Relaxed structures: Ti3TaTl2C2

Hydrostatic pressure was applied to Ti3TaTl2C2. The atoms and the lattice relaxed at each pressure.

Ti3TaTl2C2 (P3m1), at 1.5 GPa, relaxed in r2SCAN:
{"group": "P3m1", "cell": {"a": 3.149, "c": 14.164}, "sites": [["C", "1c", "2/3", "1/3", 0.4178], ["C", "1c", "2/3", "1/3", 0.9232], ["Ta", "1b", "1/3", "2/3", 0.8374], ["Ti", "1a", 0, 0, 0.0003], ["Ti", "1a", 0, 0, 0.3403], ["Ti", "1b", "1/3", "2/3", 0.4954], ["Tl", "1a", 0, 0, 0.6634], ["Tl", "1b", "1/3", "2/3", 0.1703]]}

Ti3TaTl2C2 (P3m1), at 1.5 GPa, relaxed in PBEsol:
{"group": "P3m1", "cell": {"a": 3.126, "c": 14.072}, "sites": [["C", "1c", "2/3", "1/3", 0.4177], ["C", "1c", "2/3", "1/3", 0.9233], ["Ta", "1b", "1/3", "2/3", 0.8374], ["Ti", "1a", 0, 0, 0.0006], ["Ti", "1a", 0, 0, 0.3401], ["Ti", "1b", "1/3", "2/3", 0.4954], ["Tl", "1a", 0, 0, 0.6631], ["Tl", "1b", "1/3", "2/3", 0.1704]]}

Ti3TaTl2C2 (P3m1), at 1.5 GPa, relaxed in HSE06:
{"group": "P3m1", "cell": {"a": 3.127, "c": 14.175}, "sites": [["C", "1c", "2/3", "1/3", 0.4175], ["C", "1c", "2/3", "1/3", 0.9243], ["Ta", "1b", "1/3", "2/3", 0.837], ["Ti", "1a", 0, 0, 0.0005], ["Ti", "1a", 0, 0, 0.3403], ["Ti", "1b", "1/3", "2/3", 0.4949], ["Tl", "1a", 0, 0, 0.663], ["Tl", "1b", "1/3", "2/3", 0.1705]]}

Ti3TaTl2C2 (P3m1), at 3 GPa, relaxed in r2SCAN:
{"group": "P3m1", "cell": {"a": 3.139, "c": 14.118}, "sites": [["C", "1c", "2/3", "1/3", 0.4177], ["C", "1c", "2/3", "1/3", 0.9235], ["Ta", "1b", "1/3", "2/3", 0.8371], ["Ti", "1a", 0, 0, 0.0007], ["Ti", "1a", 0, 0, 0.3399], ["Ti", "1b", "1/3", "2/3", 0.4955], ["Tl", "1a", 0, 0, 0.6632], ["Tl", "1b", "1/3", "2/3", 0.1704]]}

Ti3TaTl2C2 (P3m1), at 3 GPa, relaxed in PBEsol:
{"group": "P3m1", "cell": {"a": 3.116, "c": 14.026}, "sites": [["C", "1c", "2/3", "1/3", 0.4177], ["C", "1c", "2/3", "1/3", 0.9235], ["Ta", "1b", "1/3", "2/3", 0.8371], ["Ti", "1a", 0, 0, 0.001], ["Ti", "1a", 0, 0, 0.3398], ["Ti", "1b", "1/3", "2/3", 0.4955], ["Tl", "1a", 0, 0, 0.6629], ["Tl", "1b", "1/3", "2/3", 0.1705]]}

Ti3TaTl2C2 (P3m1), at 3 GPa, relaxed in HSE06:
{"group": "P3m1", "cell": {"a": 3.118, "c": 14.127}, "sites": [["C", "1c", "2/3", "1/3", 0.4174], ["C", "1c", "2/3", "1/3", 0.9245], ["Ta", "1b", "1/3", "2/3", 0.8368], ["Ti", "1a", 0, 0, 0.0009], ["Ti", "1a", 0, 0, 0.34], ["Ti", "1b", "1/3", "2/3", 0.495], ["Tl", "1a", 0, 0, 0.6629], ["Tl", "1b", "1/3", "2/3", 0.1705]]}

Ti3TaTl2C2 (P3m1), at 4.5 GPa, relaxed in r2SCAN:
{"group": "P3m1", "cell": {"a": 3.129, "c": 14.074}, "sites": [["C", "1c", "2/3", "1/3", 0.4176], ["C", "1c", "2/3", "1/3", 0.9237], ["Ta", "1b", "1/3", "2/3", 0.8368], ["Ti", "1a", 0, 0, 0.0011], ["Ti", "1a", 0, 0, 0.3396], ["Ti", "1b", "1/3", "2/3", 0.4957], ["Tl", "1a", 0, 0, 0.663], ["Tl", "1b", "1/3", "2/3", 0.1705]]}

Ti3TaTl2C2 (P3m1), at 4.5 GPa, relaxed in PBEsol:
{"group": "P3m1", "cell": {"a": 3.107, "c": 13.982}, "sites": [["C", "1c", "2/3", "1/3", 0.4176], ["C", "1c", "2/3", "1/3", 0.9237], ["Ta", "1b", "1/3", "2/3", 0.8368], ["Ti", "1a", 0, 0, 0.0014], ["Ti", "1a", 0, 0, 0.3395], ["Ti", "1b", "1/3", "2/3", 0.4957], ["Tl", "1a", 0, 0, 0.6628], ["Tl", "1b", "1/3", "2/3", 0.1705]]}

Ti3TaTl2C2 (P3m1), at 4.5 GPa, relaxed in HSE06:
{"group": "P3m1", "cell": {"a": 3.11, "c": 14.082}, "sites": [["C", "1c", "2/3", "1/3", 0.4174], ["C", "1c", "2/3", "1/3", 0.9246], ["Ta", "1b", "1/3", "2/3", 0.8366], ["Ti", "1a", 0, 0, 0.0012], ["Ti", "1a", 0, 0, 0.3397], ["Ti", "1b", "1/3", "2/3", 0.4952], ["Tl", "1a", 0, 0, 0.6628], ["Tl", "1b", "1/3", "2/3", 0.1706]]}

Ti3TaTl2C2 (P3m1), at 6 GPa, relaxed in r2SCAN:
{"group": "P3m1", "cell": {"a": 3.12, "c": 14.031}, "sites": [["C", "1c", "2/3", "1/3", 0.4176], ["C", "1c", "2/3", "1/3", 0.9239], ["Ta", "1b", "1/3", "2/3", 0.8366], ["Ti", "1a", 0, 0, 0.0015], ["Ti", "1a", 0, 0, 0.3393], ["Ti", "1b", "1/3", "2/3", 0.4958], ["Tl", "1a", 0, 0, 0.6629], ["Tl", "1b", "1/3", "2/3", 0.1705]]}

Ti3TaTl2C2 (P3m1), at 6 GPa, relaxed in PBEsol:
{"group": "P3m1", "cell": {"a": 3.098, "c": 13.94}, "sites": [["C", "1c", "2/3", "1/3", 0.4175], ["C", "1c", "2/3", "1/3", 0.9239], ["Ta", "1b", "1/3", "2/3", 0.8366], ["Ti", "1a", 0, 0, 0.0017], ["Ti", "1a", 0, 0, 0.3392], ["Ti", "1b", "1/3", "2/3", 0.4958], ["Tl", "1a", 0, 0, 0.6626], ["Tl", "1b", "1/3", "2/3", 0.1706]]}

Ti3TaTl2C2 (P3m1), at 6 GPa, relaxed in HSE06:
{"group": "P3m1", "cell": {"a": 3.102, "c": 14.039}, "sites": [["C", "1c", "2/3", "1/3", 0.4173], ["C", "1c", "2/3", "1/3", 0.9248], ["Ta", "1b", "1/3", "2/3", 0.8364], ["Ti", "1a", 0, 0, 0.0015], ["Ti", "1a", 0, 0, 0.3394], ["Ti", "1b", "1/3", "2/3", 0.4953], ["Tl", "1a", 0, 0, 0.6626], ["Tl", "1b", "1/3", "2/3", 0.1706]]}
